Relaxed structures from a DFT study of the gas-phase oxidative addition IrCl3 + SiH4 → IrH(SiH3)Cl3

They can include metastable forms and fragments. Learned potentials proposed many of the starting structures.

A free molecule (3 Cl, 4 H, 1 Ir and 1 Si atoms, singlet), relaxed in ωB97X-D3(BJ):
9
pbc="F F F"
Ir 0.318 -0.013 -1.232
Cl -1.129 -0.343 -2.945
Cl 2.322 0.521 -0.302
Cl 0.055 -2.125 -0.573
H -1 0.623 -0.769
Si -0.048 0.278 1.125
H 0.115 1.722 1.406
H 0.834 -0.567 1.945
H -1.466 -0.096 1.345

A free molecule (3 Cl, 4 H, 1 Ir and 1 Si atoms, triplet), relaxed in ωB97X-D3(BJ):
9
pbc="F F F"
Ir 0.726 -0.013 0.938
Cl 2.15 -1.197 -0.259
Cl -0.995 0.988 1.916
Cl 2.296 1.156 2.079
H -0.373 -1.108 0.462
Si -0.769 -0.014 -0.995
H -2.203 -0.169 -0.675
H -0.491 1.364 -1.463
H -0.341 -1.007 -2.002

The reactants' complex (3 Cl, 4 H, 1 Ir and 1 Si atoms, triplet), relaxed in ωB97X-D3(BJ):
9
pbc="F F F"
Ir -1.362 -0.572 1.32
Cl -0.009 -0.133 2.975
Cl -2.97 -0.114 -0.083
Cl -0.81 -2.607 0.771
Si 1.03 0.68 -0.996
H 0.268 1.717 -0.251
H 1.995 1.353 -1.904
H 0.091 -0.145 -1.795
H 1.766 -0.178 -0.036
